Relaxed surfaces of In3S2Se2 (R-3m)

Miller indices refer to the conventional cell with roughly a = 4.0 Å, c = 40.9 Å. A slab's termination, or an adsorbate's site, needn't be the most stable one. Unless it was free, the lattice is the bulk crystal's, which may come from another functional.

A (0001) slab (3 In, 2 S and 2 Se atoms), relaxed in r2SCAN:
7
Lattice="4.1136 0 0 -2.0568 3.5625 0 0 0 24.3933" pbc="T T F"
Se 0 0 7.168
In 2.057 1.187 8.335
S 2.057 1.187 10.773
In 0 0 12.197
S 0 2.375 13.62
In 0 2.375 16.058
Se 0 0 17.225

A (0001) slab (3 In, 2 S and 2 Se atoms), relaxed in RPBE:
7
Lattice="4.1136 0 0 -2.0568 3.5625 0 0 0 24.5906" pbc="T T F"
Se 0 0 7.069
In 2.057 1.187 8.318
S 2.057 1.187 10.802
In 0 0 12.295
S 0 2.375 13.789
In 0 2.375 16.273
Se 0 0 17.521

A (0001) slab with N added as an adsorbate (9 In, 1 N, 6 S and 6 Se atoms), relaxed in RPBE with the first 15 atoms held:
22
Lattice="0 7.125 0 -6.1704 3.5625 0 0 0 24.5906" pbc="T T F"
Se 0 0 5.819
Se -2.057 3.562 5.819
Se -4.114 7.125 5.819
In -2.057 1.187 7.068
In -4.114 4.75 7.068
In 0 4.75 7.068
S -2.057 1.187 9.552
S -4.114 4.75 9.552
S 0 4.75 9.552
In 0 0 11.045
In -2.057 3.562 11.045
In -4.114 7.125 11.045
S -4.114 2.375 12.539
S 0 2.375 12.539
S -2.057 5.937 12.539
In -4.164 2.405 15.051
In -6.06 5.874 15.147
In -2.108 5.966 15.051
Se -0.041 7.011 16.286
Se -4.036 7.217 16.286
Se -2.521 3.831 16.629
N -1 2.952 16.804

A (0001) slab with N added as an adsorbate (9 In, 1 N, 6 S and 6 Se atoms), relaxed in RPBE with the first 15 atoms held:
22
Lattice="0 7.125 0 -6.1704 3.5625 0 0 0 24.5906" pbc="T T F"
Se 0 0 5.819
Se -2.057 3.562 5.819
Se -4.114 7.125 5.819
In -2.057 1.187 7.068
In -4.114 4.75 7.068
In 0 4.75 7.068
S -2.057 1.187 9.552
S -4.114 4.75 9.552
S 0 4.75 9.552
In 0 0 11.045
In -2.057 3.562 11.045
In -4.114 7.125 11.045
S -4.114 2.375 12.539
S 0 2.375 12.539
S -2.057 5.937 12.539
N -6.168 8.311 14.582
In -1.748 5.759 15.352
In -6.168 6.291 15.353
In -4.418 9.321 15.353
Se -2.362 3.384 16.526
Se -6.168 3.916 16.526
Se -3.804 6.946 16.527

A (0001) slab (9 In, 6 S and 6 Se atoms), relaxed in RPBE with the first 15 atoms held:
21
Lattice="0 7.125 0 -6.1704 3.5625 0 0 0 24.5906" pbc="T T F"
Se 0 0 5.819
Se -2.057 3.562 5.819
Se -4.114 7.125 5.819
In -2.057 1.187 7.068
In -4.114 4.75 7.068
In 0 4.75 7.068
S -2.057 1.187 9.552
S -4.114 4.75 9.552
S 0 4.75 9.552
In 0 0 11.045
In -2.057 3.562 11.045
In -4.114 7.125 11.045
S -4.114 2.375 12.539
S 0 2.375 12.539
S -2.057 5.937 12.539
In -6.139 5.92 15.024
In -2.023 5.922 15.025
In -4.083 9.479 15.025
Se -6.139 3.544 16.272
Se -2.025 3.544 16.266
Se -4.082 7.107 16.272
